Relaxed surfaces of Ti3ZnCu2Al6 (P4/mmm)

Miller indices refer to the conventional cell with roughly a = 3.9 Å, c = 11.5 Å. A slab's termination, or an adsorbate's site, needn't be the most stable one. Unless it was free, the lattice is the bulk crystal's, which may come from another functional.

A (001) slab (6 Al, 2 Cu, 3 Ti and 1 Zn atoms), relaxed in RPBE with the first 4 atoms held:
12
Lattice="3.994 0 0 0 3.994 0 0 0 24.2442" pbc="T T F"
Ti 0 0 11.23
Cu 1.997 1.997 11.198
Al 1.997 0 13.121
Al 0 1.997 13.121
Zn 1.997 1.997 7.315
Ti 0 0 7.465
Al 1.997 0 9.341
Al 0 1.997 9.341
Ti 0 0 15.015
Cu 1.997 1.997 15.004
Al 1.997 0 16.896
Al 0 1.997 16.896

A (001) slab with H added as an adsorbate (12 Al, 4 Cu, 1 H, 6 Ti and 2 Zn atoms), relaxed in RPBE with the first 16 atoms held:
25
Lattice="3.994 3.994 0 -3.994 3.994 0 0 0 24.2442" pbc="T T F"
Al 0 1.997 6.098
Al -1.997 3.994 6.098
Al 1.997 3.994 6.098
Al 0 5.991 6.098
Ti 0 0 7.979
Cu -1.997 1.997 7.99
Cu 1.997 1.997 7.99
Ti 0 3.994 7.979
Al 0 1.997 9.873
Al -1.997 3.994 9.873
Al 1.997 3.994 9.873
Al 0 5.991 9.873
Ti 0 0 11.764
Cu -1.997 1.997 11.796
Cu 1.997 1.997 11.796
Ti 0 3.994 11.764
Al 1.997 4.006 13.569
Al 0.012 1.995 13.668
Al -1.997 3.979 13.674
Al -0.012 5.989 13.668
Ti 0.174 3.983 15.547
Ti 3.82 3.983 15.547
Zn -1.997 2.132 15.702
Zn -1.997 5.807 15.729
H 1.997 3.645 16.362

A (001) slab with H added as an adsorbate (12 Al, 4 Cu, 1 H, 6 Ti and 2 Zn atoms), relaxed in RPBE with the first 16 atoms held:
25
Lattice="3.994 3.994 0 -3.994 3.994 0 0 0 24.2442" pbc="T T F"
Zn -1.997 1.997 6.065
Zn 1.997 1.997 6.065
Ti 0 0 6.215
Ti 0 3.994 6.215
Al 0 1.997 8.091
Al -1.997 3.994 8.091
Al 1.997 3.994 8.091
Al 0 5.991 8.091
Cu -1.997 1.997 9.948
Cu 1.997 1.997 9.948
Ti 0 0 9.98
Ti 0 3.994 9.98
Al 0 1.997 11.871
Al -1.997 3.994 11.871
Al 1.997 3.994 11.871
Al 0 5.991 11.871
Cu -2.003 2.003 13.645
Ti 0.018 3.976 13.742
Ti -0.02 0.02 13.822
Cu -1.992 5.986 13.857
Al -1.965 3.868 15.57
Al 0.126 5.959 15.57
Al 0.026 2.024 15.725
Al 1.97 3.968 15.725
H 1.284 2.71 16.892

A (001) slab with H added as an adsorbate (12 Al, 4 Cu, 1 H, 6 Ti and 2 Zn atoms), relaxed in RPBE with the first 16 atoms held:
25
Lattice="3.994 3.994 0 -3.994 3.994 0 0 0 24.2442" pbc="T T F"
Zn -1.997 1.997 6.065
Zn 1.997 1.997 6.065
Ti 0 0 6.215
Ti 0 3.994 6.215
Al 0 1.997 8.091
Al -1.997 3.994 8.091
Al 1.997 3.994 8.091
Al 0 5.991 8.091
Cu -1.997 1.997 9.948
Cu 1.997 1.997 9.948
Ti 0 0 9.98
Ti 0 3.994 9.98
Al 0 1.997 11.871
Al -1.997 3.994 11.871
Al 1.997 3.994 11.871
Al 0 5.991 11.871
Cu 1.994 5.991 13.654
Ti 0.002 0.017 13.775
Ti 0.002 3.977 13.775
Cu 1.99 1.997 13.866
Al -1.991 3.894 15.594
Al 2.003 4.094 15.594
Al 0.087 5.991 15.577
Al 0.053 1.997 15.75
H 1.036 1.997 17.101
